Relaxed structures from a DFT study of these cases:
- the reaction Ti(CH3COO)3* + CH3COOH(g) → Ti(CH3COO)4* + H* (on O) at a top Ti atom (originally bonded to 5 O) on bare rutile TiO2(110)
- the reaction Ti(CH3COO)4* + 4 H* (on O) → Ti vacancy holding 4 H + Ti(CH3COO)4(g) at a top Ti atom (originally bonded to 5 O) on bare rutile TiO2(110)
- the reaction Ti* + 4 CH3COOH(g) → Ti vacancy holding 4 H + Ti(CH3COO)4(g) at a top Ti atom (originally bonded to 5 O) on bare rutile TiO2(110)
- the etch reaction TiO2(s) + 4 CH3COOH(g) → Ti(CH3COO)4(g) + 2 H2O(g) of bulk TiO2 (P42/mnm)
- a top Ti atom (originally bonded to 5 O) carrying 3 CH3COO (the surface has 3 H on its O atoms) on bare rutile TiO2(110)
- a top Ti atom (originally bonded to 5 O) carrying 4 CH3COO (the surface has 4 H on its O atoms) on bare rutile TiO2(110)

They can include metastable forms and reference structures, such as a clean host or a free molecule. Learned potentials proposed many of the starting structures, and made any amorphous part.

A slab (C8H28O86Ti36), relaxed in r2SCAN+rVV10 with the first 54 atoms held:
158
Lattice="10.9719 0 0 3.3121 10.4601 0 0 0 30" pbc="T T F"
H 0.693 0.504 6
H 3.074 2.247 6
H 5.455 3.991 6
H 7.835 5.734 6
H 10.216 7.477 6
H 12.597 9.221 6
H 6.201 1.511 6.433
O 2.484 1.582 6.391
O 4.865 3.325 6.391
H 8.581 3.255 6.433
H 10.962 4.998 6.433
O 7.245 5.068 6.391
H 2.371 6.741 6.433
O 9.626 6.812 6.391
H 4.751 8.485 6.433
O 12.007 8.555 6.391
H 7.132 10.228 6.433
O 3.415 10.299 6.391
O 6.676 0.872 7.001
O 9.057 2.615 7.001
O 11.438 4.358 7.001
O 2.846 6.102 7.001
O 5.227 7.845 7.001
O 7.608 9.588 7.001
Ti 0 0 8.27
Ti 5.486 0 8.27
O 9.032 0.152 8.27
O 4.321 1.591 8.27
Ti 2.381 1.743 8.27
Ti 7.867 1.743 8.27
O 11.413 1.895 8.27
O 6.701 3.335 8.27
Ti 4.761 3.487 8.27
Ti 10.247 3.487 8.27
O 2.821 3.639 8.27
O 9.082 5.078 8.27
Ti 1.656 5.23 8.27
Ti 7.142 5.23 8.27
O 5.202 5.382 8.27
O 11.463 6.821 8.27
Ti 4.037 6.973 8.27
Ti 9.523 6.973 8.27
O 7.583 7.125 8.27
O 2.871 8.565 8.27
Ti 6.417 8.717 8.27
Ti 11.903 8.717 8.27
O 9.963 8.869 8.27
O 5.252 10.308 8.27
O 6.676 0.872 9.538
O 9.057 2.615 9.538
O 11.438 4.358 9.538
O 2.846 6.102 9.538
O 5.227 7.845 9.538
O 7.608 9.588 9.538
O 0.048 -0.001 10.285
O 2.393 1.734 10.297
O 4.783 3.465 10.283
O 7.17 5.219 10.298
O 9.55 6.958 10.303
O 11.923 8.703 10.288
Ti 5.921 4.331 11.429
Ti 13.187 9.658 11.447
O 8.635 0.712 11.508
O 4.762 1.008 11.546
O 7.124 2.758 11.547
O 2.414 4.205 11.538
O 4.798 5.93 11.505
Ti 8.358 6.133 11.508
O 7.183 7.668 11.516
Ti 5.235 7.842 11.527
Ti 10.733 7.871 11.479
O 3.306 7.986 11.535
O 9.564 9.411 11.515
Ti 6.706 0.895 11.56
O 11.014 2.467 11.57
Ti 3.502 2.591 11.56
Ti 11.429 4.373 11.616
O 9.507 4.509 11.555
Ti 2.854 6.096 11.598
O 11.893 6.255 11.555
Ti 7.629 9.61 11.564
O 5.678 9.709 11.565
Ti 1.251 0.918 11.672
Ti 9.081 2.616 11.674
O 2.438 1.728 12.797
O 7.151 5.221 12.811
O 11.931 8.717 12.792
O 14.264 10.457 12.844
O 4.781 3.514 12.864
O 9.528 6.968 12.882
O 6.746 0.833 13.479
O 9.048 2.61 13.54
O 11.425 4.382 13.542
O 2.88 6.078 13.525
O 5.235 7.738 13.501
O 7.642 9.542 13.489
H 3.568 1.359 14.165
Ti 7.16 5.217 14.588
Ti 11.969 8.732 14.567
O 4.352 1.542 14.726
Ti 4.822 3.481 14.723
Ti 6.39 8.777 14.683
Ti 5.658 0.032 14.766
Ti 0.138 0.135 14.816
Ti 3.985 6.991 14.755
Ti 9.467 6.991 14.795
O 10.024 8.871 14.835
O 5.206 10.11 14.758
O 11.327 1.883 14.918
O 6.715 3.347 14.858
Ti 12.464 5.225 14.896
O 11.472 6.87 14.941
O 7.554 7.079 14.86
O 2.851 8.476 14.874
O 9.046 0.081 14.953
Ti 7.95 1.723 14.977
Ti 10.26 3.422 15.01
O 2.865 3.727 14.982
O 9.034 5.116 14.967
O 5.226 5.336 14.97
H 2.376 2.907 15.157
O 6.634 0.875 16.014
O 9.02 2.62 16.113
O 11.442 4.365 16.079
O 5.241 7.823 16.085
O 7.594 9.567 16.074
O 2.866 6.104 16.17
H 3.32 5.396 16.644
H 5.721 7.328 16.76
O 4.87 3.186 16.89
O 9.379 7.341 16.891
O 3.418 10.311 16.869
H 11.889 7.532 17.37
H 11.689 9.323 17.366
C 9.867 8.258 17.587
C 5.251 2.338 17.708
O 5.491 10.407 17.664
C 11.348 8.374 17.799
Ti 7.372 9.936 17.804
C 4.255 10.113 17.772
H 7.238 3.071 17.922
O 4.55 1.282 17.984
O 9.165 9.154 18.175
O 6.679 8.028 18.402
C 6.495 2.537 18.511
H 6.887 1.58 18.846
H 3.719 8.431 18.911
H 11.551 8.445 18.869
C 3.767 9.514 19.057
H 13.731 9.87 19.264
H 6.238 3.138 19.388
C 6.758 8.356 19.632
O 7.104 9.538 19.907
H 4.437 9.741 19.883
H 5.575 6.78 20.436
H 7.302 6.645 20.734
C 6.468 7.349 20.694
H 6.358 7.83 21.662

A slab (C8H28O86Ti36), relaxed in r2SCAN+rVV10 with the first 54 atoms held:
158
Lattice="10.9719 0 0 3.3121 10.4601 0 0 0 30" pbc="T T F"
H 0.693 0.504 6
H 3.074 2.247 6
H 5.455 3.991 6
H 7.835 5.734 6
H 10.216 7.477 6
H 12.597 9.221 6
H 6.201 1.511 6.433
O 2.484 1.582 6.391
O 4.865 3.325 6.391
H 8.581 3.255 6.433
H 10.962 4.998 6.433
O 7.245 5.068 6.391
H 2.371 6.741 6.433
O 9.626 6.812 6.391
H 4.751 8.485 6.433
O 12.007 8.555 6.391
H 7.132 10.228 6.433
O 3.415 10.299 6.391
O 6.676 0.872 7.001
O 9.057 2.615 7.001
O 11.438 4.358 7.001
O 2.846 6.102 7.001
O 5.227 7.845 7.001
O 7.608 9.588 7.001
Ti 0 0 8.27
Ti 5.486 0 8.27
O 9.032 0.152 8.27
O 4.321 1.591 8.27
Ti 2.381 1.743 8.27
Ti 7.867 1.743 8.27
O 11.413 1.895 8.27
O 6.701 3.335 8.27
Ti 4.761 3.487 8.27
Ti 10.247 3.487 8.27
O 2.821 3.639 8.27
O 9.082 5.078 8.27
Ti 1.656 5.23 8.27
Ti 7.142 5.23 8.27
O 5.202 5.382 8.27
O 11.463 6.821 8.27
Ti 4.037 6.973 8.27
Ti 9.523 6.973 8.27
O 7.583 7.125 8.27
O 2.871 8.565 8.27
Ti 6.417 8.717 8.27
Ti 11.903 8.717 8.27
O 9.963 8.869 8.27
O 5.252 10.308 8.27
O 6.676 0.872 9.538
O 9.057 2.615 9.538
O 11.438 4.358 9.538
O 2.846 6.102 9.538
O 5.227 7.845 9.538
O 7.608 9.588 9.538
O 2.418 1.718 10.297
O 4.769 3.463 10.29
O 7.169 5.217 10.297
O 9.546 6.952 10.302
O 11.923 8.698 10.287
O 3.348 10.455 10.275
Ti 5.924 4.296 11.424
O 8.639 0.709 11.516
O 7.124 2.755 11.539
O 2.422 4.205 11.532
O 4.802 5.933 11.504
Ti 8.377 6.079 11.513
O 7.187 7.669 11.514
Ti 5.252 7.82 11.527
Ti 10.755 7.818 11.474
O 3.309 7.982 11.538
O 9.572 9.415 11.512
Ti 13.189 9.629 11.454
Ti 1.292 0.872 11.582
Ti 6.719 0.875 11.566
O 4.756 1.003 11.573
O 11.007 2.462 11.551
Ti 11.468 4.323 11.604
O 9.515 4.513 11.557
Ti 2.87 6.079 11.589
O 11.899 6.253 11.556
Ti 7.667 9.563 11.564
O 5.686 9.709 11.567
Ti 3.54 2.546 11.651
Ti 9.089 2.605 11.678
O 2.35 1.769 12.797
O 7.149 5.218 12.813
O 11.934 8.705 12.788
O 3.305 10.434 12.831
O 4.784 3.509 12.866
O 9.529 6.973 12.879
O 6.763 0.847 13.486
O 9.057 2.628 13.534
O 11.46 4.374 13.534
O 2.904 6.056 13.536
O 5.259 7.741 13.499
O 7.675 9.525 13.496
H 1.17 2.049 14.147
Ti 7.143 5.193 14.594
Ti 11.969 8.707 14.564
Ti 6.418 8.769 14.674
O 5.206 10.11 14.742
Ti 5.605 0.117 14.775
O 4.486 1.596 14.819
O 11.403 1.896 14.777
Ti 4.816 3.329 14.755
Ti 4.072 6.887 14.761
Ti 9.455 7.062 14.789
O 10.045 8.871 14.833
Ti 3.448 10.409 14.767
O 9.07 0.063 14.917
O 6.761 3.352 14.898
Ti 12.481 5.232 14.894
O 11.484 6.859 14.939
O 7.567 7.086 14.872
O 2.89 8.496 14.853
Ti 7.978 1.68 14.98
Ti 10.198 3.519 15.005
O 9.052 5.119 14.978
O 5.269 5.381 15
O 2.905 3.746 15.075
H 2.504 2.975 15.501
O 6.728 0.825 16.031
O 9.123 2.562 16.1
O 11.461 4.353 16.072
O 5.257 7.855 16.084
O 7.6 9.587 16.074
O 2.87 6.144 16.18
H 3.305 5.438 16.676
H 5.734 7.367 16.767
O 3.426 10.388 16.841
O 9.378 7.369 16.905
O 4.946 3.245 16.957
H 11.662 9.377 17.341
H 11.892 7.588 17.365
O 2.187 0.008 17.637
C 9.863 8.29 17.595
C 5.301 2.359 17.745
C 4.261 10.19 17.747
C 11.345 8.428 17.791
Ti 7.376 9.97 17.803
O 4.572 1.31 17.976
H 7.302 3.041 17.992
O 9.155 9.179 18.192
O 6.66 8.084 18.422
C 6.55 2.492 18.556
H 6.922 1.51 18.84
H 3.745 8.522 18.914
H 11.561 8.514 18.857
C 3.767 9.609 19.039
H 13.723 9.946 19.229
H 6.307 3.052 19.463
C 6.729 8.428 19.648
O 7.082 9.61 19.91
H 4.425 9.863 19.866
H 5.621 6.775 20.413
C 6.426 7.439 20.723
H 7.317 6.827 20.88
H 6.182 7.946 21.653

A slab (C8H28O86Ti36), relaxed in r2SCAN+rVV10 with the first 54 atoms held:
158
Lattice="10.9719 0 0 3.3121 10.4601 0 0 0 30" pbc="T T F"
H 0.693 0.504 6
H 3.074 2.247 6
H 5.455 3.991 6
H 7.835 5.734 6
H 10.216 7.477 6
H 12.597 9.221 6
H 6.201 1.511 6.433
O 2.484 1.582 6.391
O 4.865 3.325 6.391
H 8.581 3.255 6.433
H 10.962 4.998 6.433
O 7.245 5.068 6.391
H 2.371 6.741 6.433
O 9.626 6.812 6.391
H 4.751 8.485 6.433
O 12.007 8.555 6.391
H 7.132 10.228 6.433
O 3.415 10.299 6.391
O 6.676 0.872 7.001
O 9.057 2.615 7.001
O 11.438 4.358 7.001
O 2.846 6.102 7.001
O 5.227 7.845 7.001
O 7.608 9.588 7.001
Ti 0 0 8.27
Ti 5.486 0 8.27
O 9.032 0.152 8.27
O 4.321 1.591 8.27
Ti 2.381 1.743 8.27
Ti 7.867 1.743 8.27
O 11.413 1.895 8.27
O 6.701 3.335 8.27
Ti 4.761 3.487 8.27
Ti 10.247 3.487 8.27
O 2.821 3.639 8.27
O 9.082 5.078 8.27
Ti 1.656 5.23 8.27
Ti 7.142 5.23 8.27
O 5.202 5.382 8.27
O 11.463 6.821 8.27
Ti 4.037 6.973 8.27
Ti 9.523 6.973 8.27
O 7.583 7.125 8.27
O 2.871 8.565 8.27
Ti 6.417 8.717 8.27
Ti 11.903 8.717 8.27
O 9.963 8.869 8.27
O 5.252 10.308 8.27
O 6.676 0.872 9.538
O 9.057 2.615 9.538
O 11.438 4.358 9.538
O 2.846 6.102 9.538
O 5.227 7.845 9.538
O 7.608 9.588 9.538
O 2.417 1.718 10.297
O 4.771 3.465 10.292
O 7.167 5.218 10.305
O 9.542 6.95 10.304
O 11.924 8.699 10.286
O 3.349 10.455 10.276
Ti 5.916 4.295 11.44
O 8.643 0.714 11.512
Ti 6.712 0.869 11.549
O 7.123 2.756 11.538
O 2.419 4.204 11.535
O 4.802 5.935 11.505
Ti 8.353 6.089 11.519
O 7.186 7.667 11.514
Ti 5.224 7.82 11.51
Ti 10.751 7.816 11.468
O 3.309 7.983 11.534
O 9.574 9.418 11.509
Ti 13.18 9.641 11.458
Ti 1.281 0.873 11.592
O 4.761 1.005 11.576
Ti 3.531 2.546 11.645
O 11.003 2.462 11.557
Ti 11.449 4.322 11.6
O 9.514 4.514 11.558
Ti 2.86 6.068 11.603
O 11.897 6.254 11.553
Ti 7.654 9.559 11.566
O 5.689 9.711 11.566
Ti 9.075 2.612 11.69
O 2.348 1.77 12.796
O 7.153 5.214 12.838
O 11.934 8.71 12.786
O 3.308 10.433 12.838
O 4.783 3.513 12.868
O 9.534 6.973 12.881
O 6.791 0.854 13.477
O 9.044 2.637 13.544
O 11.449 4.38 13.534
O 2.893 6.061 13.534
O 5.249 7.74 13.485
O 7.676 9.511 13.489
H 1.172 2.058 14.16
Ti 7.131 5.201 14.628
Ti 6.383 8.741 14.635
Ti 11.972 8.711 14.561
Ti 5.621 0.12 14.724
O 5.214 10.117 14.75
O 4.48 1.576 14.752
O 11.394 1.9 14.775
Ti 4.807 3.314 14.757
Ti 4.066 6.889 14.785
Ti 9.459 7.062 14.778
O 10.047 8.874 14.824
Ti 3.453 10.417 14.789
O 9.077 0.067 14.939
O 6.743 3.357 14.94
Ti 12.477 5.233 14.882
O 11.488 6.865 14.938
O 7.575 7.098 14.869
O 2.89 8.499 14.85
Ti 7.978 1.684 14.994
Ti 10.193 3.527 15.015
O 9.05 5.125 14.994
O 5.248 5.379 14.987
O 2.896 3.747 15.059
H 2.508 3.005 15.545
O 6.708 0.825 16.016
O 9.124 2.565 16.111
O 11.463 4.358 16.073
O 5.273 7.842 16.06
O 7.614 9.585 16.06
O 2.867 6.147 16.188
H 3.306 5.45 16.693
H 5.756 7.212 16.667
O 3.491 10.357 16.849
O 4.767 3.083 16.946
O 9.419 7.398 16.922
H 11.946 7.557 17.348
H 11.775 9.353 17.339
C 9.941 8.317 17.591
O 2.225 0.019 17.708
O 6.586 6.275 17.705
Ti 7.418 9.895 17.748
C 4.332 10.064 17.729
C 5.245 2.298 17.772
C 11.425 8.41 17.779
H 7.13 3.279 17.892
O 4.616 1.218 18.147
O 9.258 9.234 18.176
C 6.529 2.588 18.478
C 7.093 7.008 18.548
H 3.652 8.224 18.479
O 6.819 8.291 18.618
H 7.07 1.662 18.666
H 11.646 8.481 18.845
C 3.864 9.22 18.876
H 8.477 5.559 19.271
H 13.903 9.63 19.259
H 6.287 3.053 19.438
C 7.992 6.468 19.62
H 4.611 9.149 19.661
H 8.725 7.213 19.923
H 7.378 6.23 20.492

A slab (C8H28O86Ti36), relaxed in r2SCAN+rVV10 with the first 54 atoms held:
158
Lattice="10.9719 0 0 3.3121 10.4601 0 0 0 30" pbc="T T F"
H 0.693 0.504 6
H 3.074 2.247 6
H 5.455 3.991 6
H 7.835 5.734 6
H 10.216 7.477 6
H 12.597 9.221 6
H 6.201 1.511 6.433
O 2.484 1.582 6.391
O 4.865 3.325 6.391
H 8.581 3.255 6.433
H 10.962 4.998 6.433
O 7.245 5.068 6.391
H 2.371 6.741 6.433
O 9.626 6.812 6.391
H 4.751 8.485 6.433
O 12.007 8.555 6.391
H 7.132 10.228 6.433
O 3.415 10.299 6.391
O 6.676 0.872 7.001
O 9.057 2.615 7.001
O 11.438 4.358 7.001
O 2.846 6.102 7.001
O 5.227 7.845 7.001
O 7.608 9.588 7.001
Ti 0 0 8.27
Ti 5.486 0 8.27
O 9.032 0.152 8.27
O 4.321 1.591 8.27
Ti 2.381 1.743 8.27
Ti 7.867 1.743 8.27
O 11.413 1.895 8.27
O 6.701 3.335 8.27
Ti 4.761 3.487 8.27
Ti 10.247 3.487 8.27
O 2.821 3.639 8.27
O 9.082 5.078 8.27
Ti 1.656 5.23 8.27
Ti 7.142 5.23 8.27
O 5.202 5.382 8.27
O 11.463 6.821 8.27
Ti 4.037 6.973 8.27
Ti 9.523 6.973 8.27
O 7.583 7.125 8.27
O 2.871 8.565 8.27
Ti 6.417 8.717 8.27
Ti 11.903 8.717 8.27
O 9.963 8.869 8.27
O 5.252 10.308 8.27
O 6.676 0.872 9.538
O 9.057 2.615 9.538
O 11.438 4.358 9.538
O 2.846 6.102 9.538
O 5.227 7.845 9.538
O 7.608 9.588 9.538
O 2.396 1.736 10.299
O 4.781 3.462 10.285
O 7.169 5.219 10.299
O 9.55 6.958 10.302
O 11.923 8.703 10.289
O 3.36 10.458 10.285
Ti 5.908 4.32 11.445
O 8.632 0.712 11.506
Ti 6.699 0.899 11.544
O 4.758 1.001 11.548
O 7.125 2.754 11.542
O 4.797 5.929 11.509
Ti 8.369 6.097 11.494
O 7.194 7.676 11.513
Ti 10.739 7.861 11.483
O 3.306 7.988 11.538
O 9.564 9.413 11.513
Ti 7.627 9.58 11.496
Ti 13.196 9.642 11.452
O 11.009 2.461 11.566
Ti 3.509 2.584 11.577
Ti 9.097 2.6 11.615
O 2.414 4.206 11.552
O 9.503 4.506 11.557
Ti 2.847 6.099 11.62
O 11.888 6.255 11.563
Ti 5.238 7.819 11.58
O 5.694 9.717 11.566
Ti 1.266 0.898 11.665
Ti 11.447 4.362 11.687
O 2.432 1.725 12.803
O 7.154 5.218 12.809
O 11.926 8.726 12.793
O 14.268 10.457 12.846
O 4.786 3.509 12.863
O 9.53 6.973 12.888
O 6.732 0.825 13.484
O 9.057 2.603 13.524
O 2.866 6.087 13.528
O 5.248 7.752 13.488
O 7.662 9.521 13.496
O 11.425 4.374 13.56
H 3.571 1.341 14.223
Ti 7.155 5.218 14.585
Ti 11.991 8.738 14.57
Ti 8.914 10.395 14.616
O 4.393 1.526 14.724
Ti 6.347 8.71 14.671
Ti 0.16 0.107 14.819
Ti 4.805 3.477 14.754
Ti 9.503 6.946 14.788
O 5.223 10.114 14.772
Ti 8.03 1.79 14.896
O 11.329 1.877 14.92
H 2.306 2.861 14.93
O 6.704 3.315 14.856
O 2.842 3.672 14.908
Ti 3.91 6.907 14.906
O 11.451 6.88 14.94
O 7.549 7.061 14.865
O 2.855 8.522 14.878
O 10.027 8.893 14.881
O 9.022 0.095 14.973
Ti 10.336 3.446 15.007
O 9.042 5.108 14.959
O 5.241 5.328 14.952
Ti 12.566 5.254 15.006
O 7.6 9.566 16.048
O 6.63 0.875 16.079
O 9.025 2.628 16.092
O 11.445 4.375 16.114
O 2.849 6.099 16.088
O 5.247 7.819 16.106
H 6.954 0.294 16.778
H 5.735 7.341 16.79
O 4.841 3.184 16.861
O 9.371 7.298 16.897
O 3.446 10.298 16.889
H 11.843 7.236 17.493
H 11.889 9.024 17.512
C 9.911 8.192 17.579
C 5.216 2.38 17.721
O 5.523 10.381 17.678
Ti 7.405 9.933 17.762
C 4.291 10.056 17.772
H 7.239 2.975 17.924
C 11.38 8.132 17.9
O 4.582 1.282 17.981
O 9.287 9.207 18.064
O 6.796 8.017 18.36
C 6.407 2.694 18.573
H 3.847 8.282 18.804
H 11.506 8.163 18.983
C 3.834 9.356 19.016
H 6.679 1.852 19.205
H 6.164 3.557 19.197
H 13.782 9.64 19.246
C 6.897 8.323 19.597
O 7.231 9.502 19.886
H 4.492 9.566 19.856
H 5.703 6.772 20.424
H 7.436 6.542 20.59
C 6.64 7.287 20.639
H 6.617 7.732 21.63

A slab (C8H28O86Ti36), relaxed in r2SCAN+rVV10 with the first 54 atoms held:
158
Lattice="10.9719 0 0 3.3121 10.4601 0 0 0 30" pbc="T T F"
H 0.693 0.504 6
H 3.074 2.247 6
H 5.455 3.991 6
H 7.835 5.734 6
H 10.216 7.477 6
H 12.597 9.221 6
H 6.201 1.511 6.433
O 2.484 1.582 6.391
O 4.865 3.325 6.391
H 8.581 3.255 6.433
H 10.962 4.998 6.433
O 7.245 5.068 6.391
H 2.371 6.741 6.433
O 9.626 6.812 6.391
H 4.751 8.485 6.433
O 12.007 8.555 6.391
H 7.132 10.228 6.433
O 3.415 10.299 6.391
O 6.676 0.872 7.001
O 9.057 2.615 7.001
O 11.438 4.358 7.001
O 2.846 6.102 7.001
O 5.227 7.845 7.001
O 7.608 9.588 7.001
Ti 0 0 8.27
Ti 5.486 0 8.27
O 9.032 0.152 8.27
O 4.321 1.591 8.27
Ti 2.381 1.743 8.27
Ti 7.867 1.743 8.27
O 11.413 1.895 8.27
O 6.701 3.335 8.27
Ti 4.761 3.487 8.27
Ti 10.247 3.487 8.27
O 2.821 3.639 8.27
O 9.082 5.078 8.27
Ti 1.656 5.23 8.27
Ti 7.142 5.23 8.27
O 5.202 5.382 8.27
O 11.463 6.821 8.27
Ti 4.037 6.973 8.27
Ti 9.523 6.973 8.27
O 7.583 7.125 8.27
O 2.871 8.565 8.27
Ti 6.417 8.717 8.27
Ti 11.903 8.717 8.27
O 9.963 8.869 8.27
O 5.252 10.308 8.27
O 6.676 0.872 9.538
O 9.057 2.615 9.538
O 11.438 4.358 9.538
O 2.846 6.102 9.538
O 5.227 7.845 9.538
O 7.608 9.588 9.538
O 2.426 1.742 10.264
O 4.795 3.488 10.295
O 7.151 5.213 10.301
O 9.546 6.962 10.311
O 11.918 8.699 10.304
O 3.317 10.439 10.275
O 8.642 0.708 11.52
Ti 1.275 0.945 11.517
O 11.003 2.457 11.508
Ti 9.06 2.613 11.539
Ti 5.905 4.307 11.521
O 9.511 4.507 11.537
Ti 8.306 6.052 11.486
O 7.189 7.684 11.528
Ti 10.742 7.834 11.515
O 3.309 8.004 11.542
O 9.556 9.408 11.526
Ti 7.594 9.547 11.503
Ti 13.135 9.594 11.452
O 5.69 9.732 11.523
Ti 6.695 0.836 11.593
O 4.759 1.001 11.56
Ti 3.573 2.552 11.619
O 7.13 2.75 11.556
O 2.422 4.213 11.551
O 4.807 5.953 11.554
Ti 2.846 6.057 11.609
O 11.887 6.249 11.562
Ti 5.2 7.838 11.6
Ti 11.442 4.343 11.678
O 0.038 0.002 12.791
O 2.369 1.755 12.762
O 4.766 3.491 12.838
O 9.534 6.96 12.847
O 7.185 5.238 12.868
O 11.918 8.702 12.879
O 6.73 0.781 13.494
O 9.11 2.618 13.477
O 11.441 4.328 13.548
O 2.84 6.148 13.519
O 5.263 7.858 13.538
O 7.582 9.537 13.517
H 2.376 2.955 14.18
Ti 0.036 0.042 14.584
Ti 9.542 6.912 14.646
Ti 5.427 0.001 14.672
Ti 8.007 1.823 14.727
O 6.695 3.277 14.724
O 2.794 3.654 14.726
Ti 7.125 5.123 14.749
O 9.079 0.154 14.82
O 4.483 1.574 14.803
Ti 4.73 3.369 14.797
Ti 6.455 8.569 14.803
Ti 11.874 8.765 14.763
O 9.115 5.116 14.911
O 5.267 5.367 14.886
Ti 3.904 6.901 14.88
O 2.906 8.583 14.943
O 9.976 8.855 14.875
O 11.287 1.769 15.027
Ti 10.355 3.389 14.994
Ti 12.559 5.232 15.012
O 11.431 6.852 14.987
O 7.614 7.094 14.984
O 5.235 10.163 15.047
H 2.422 0.529 15.14
O 8.984 2.614 16.007
O 6.698 0.875 16.127
O 11.455 4.327 16.121
O 2.871 6.028 16.065
O 7.647 9.587 16.059
O 5.272 7.742 16.179
H 5.7 7.057 16.709
H 8.146 8.978 16.686
O 4.655 3.37 16.783
O 7.184 4.815 16.894
O 11.881 9.105 16.934
H 2.106 2.475 17.149
H 11.043 0.428 17.38
H 3.447 9.093 17.378
O 9.026 7.989 17.577
C 12.462 9.974 17.617
C 4.142 2.62 17.661
Ti 6.696 1.134 17.825
C 7.705 4.085 17.75
C 13.947 9.968 17.817
C 2.703 2.802 18.007
H 9.37 5.39 18.01
O 7.187 2.958 18.137
H 2.484 3.863 18.125
O 8.527 0.477 18.203
O 4.804 1.714 18.253
C 9.598 8.656 18.441
H 9.654 3.682 18.475
C 8.942 4.507 18.476
O 9.396 9.938 18.578
H 2.432 2.231 18.89
H 3.195 10.029 18.884
H 11.015 7.167 18.995
H 8.68 4.723 19.515
C 10.493 8.005 19.453
H 11.199 8.719 19.874
H 9.867 7.625 20.264

A slab (C8H28O86Ti36), relaxed in r2SCAN+rVV10 with the first 54 atoms held:
158
Lattice="10.9719 0 0 3.3121 10.4601 0 0 0 30" pbc="T T F"
H 0.693 0.504 6
H 3.074 2.247 6
H 5.455 3.991 6
H 7.835 5.734 6
H 10.216 7.477 6
H 12.597 9.221 6
H 6.201 1.511 6.433
O 2.484 1.582 6.391
O 4.865 3.325 6.391
H 8.581 3.255 6.433
H 10.962 4.998 6.433
O 7.245 5.068 6.391
H 2.371 6.741 6.433
O 9.626 6.812 6.391
H 4.751 8.485 6.433
O 12.007 8.555 6.391
H 7.132 10.228 6.433
O 3.415 10.299 6.391
O 6.676 0.872 7.001
O 9.057 2.615 7.001
O 11.438 4.358 7.001
O 2.846 6.102 7.001
O 5.227 7.845 7.001
O 7.608 9.588 7.001
Ti 0 0 8.27
Ti 5.486 0 8.27
O 9.032 0.152 8.27
O 4.321 1.591 8.27
Ti 2.381 1.743 8.27
Ti 7.867 1.743 8.27
O 11.413 1.895 8.27
O 6.701 3.335 8.27
Ti 4.761 3.487 8.27
Ti 10.247 3.487 8.27
O 2.821 3.639 8.27
O 9.082 5.078 8.27
Ti 1.656 5.23 8.27
Ti 7.142 5.23 8.27
O 5.202 5.382 8.27
O 11.463 6.821 8.27
Ti 4.037 6.973 8.27
Ti 9.523 6.973 8.27
O 7.583 7.125 8.27
O 2.871 8.565 8.27
Ti 6.417 8.717 8.27
Ti 11.903 8.717 8.27
O 9.963 8.869 8.27
O 5.252 10.308 8.27
O 6.676 0.872 9.538
O 9.057 2.615 9.538
O 11.438 4.358 9.538
O 2.846 6.102 9.538
O 5.227 7.845 9.538
O 7.608 9.588 9.538
O 2.433 1.746 10.271
O 4.781 3.476 10.29
O 7.165 5.222 10.292
O 9.554 6.971 10.316
O 11.904 8.698 10.309
O 3.324 10.444 10.265
Ti 13.15 9.579 11.432
O 8.639 0.71 11.513
Ti 1.296 0.923 11.517
Ti 6.703 0.862 11.544
O 11 2.46 11.518
Ti 9.092 2.601 11.537
O 7.132 2.751 11.528
Ti 5.914 4.298 11.47
O 9.507 4.504 11.549
O 4.797 5.94 11.526
Ti 8.364 6.089 11.456
O 7.19 7.686 11.524
O 3.304 7.993 11.536
O 9.557 9.419 11.55
Ti 7.606 9.563 11.505
O 5.685 9.724 11.521
O 4.767 1.007 11.565
O 2.415 4.209 11.559
Ti 2.861 6.073 11.598
O 11.883 6.246 11.569
Ti 5.232 7.819 11.62
Ti 10.756 7.853 11.603
Ti 3.562 2.569 11.667
Ti 11.453 4.356 11.665
O 0.03 0.008 12.781
O 2.368 1.743 12.768
O 4.798 3.5 12.85
O 7.159 5.227 12.823
O 9.52 6.961 12.883
O 11.94 8.7 12.863
O 6.764 0.841 13.5
O 9.065 2.608 13.499
O 2.859 6.117 13.524
O 5.244 7.806 13.515
O 7.554 9.56 13.496
O 11.434 4.34 13.559
H 2.391 2.897 14.409
Ti 0.079 0.067 14.582
Ti 7.159 5.189 14.615
Ti 8.753 10.421 14.627
Ti 7.987 1.744 14.68
O 4.547 1.566 14.758
Ti 4.792 3.336 14.817
O 6.738 3.299 14.836
O 2.84 3.673 14.796
Ti 9.45 7.006 14.755
Ti 11.973 8.697 14.775
Ti 6.291 8.779 14.805
O 9.981 8.891 14.782
O 9.066 0.154 14.865
Ti 3.966 6.842 14.873
O 7.552 7.075 14.912
O 2.891 8.56 14.886
O 11.207 1.828 15.004
Ti 10.383 3.469 14.974
O 9.068 5.11 14.956
O 5.271 5.346 14.988
Ti 12.585 5.265 15.009
O 11.42 6.857 14.979
O 5.135 10.11 15.022
O 7.645 9.572 16.045
O 8.973 2.644 16.124
O 11.464 4.354 16.121
O 2.864 6.068 16.073
O 6.718 0.799 16.152
O 5.271 7.759 16.187
H 8.153 8.869 16.513
H 2.408 1.36 16.611
H 8.439 3.308 16.644
H 5.792 7.063 16.605
O 4.688 3.092 16.882
O 11.944 8.93 16.874
O 9.222 7.579 16.982
H 2.127 2.954 17.312
H 3.517 9.011 17.316
H 10.994 0.337 17.366
O 7.446 4.362 17.428
C 2.631 2.004 17.471
C 4.109 2.157 17.501
C 12.49 9.767 17.633
C 13.975 9.841 17.792
Ti 6.641 0.711 17.862
C 9.727 8.112 17.987
O 4.768 1.284 18.169
O 8.503 0.151 18.316
C 6.902 3.705 18.317
H 11.165 6.593 18.34
O 9.45 9.336 18.314
H 2.284 1.496 18.369
O 7.162 2.436 18.503
H 5.447 5.169 18.843
C 10.571 7.301 18.916
H 3.25 9.897 18.853
C 5.984 4.348 19.312
H 11.199 7.935 19.537
H 9.9 6.73 19.564
H 5.289 3.624 19.732
H 6.594 4.748 20.127
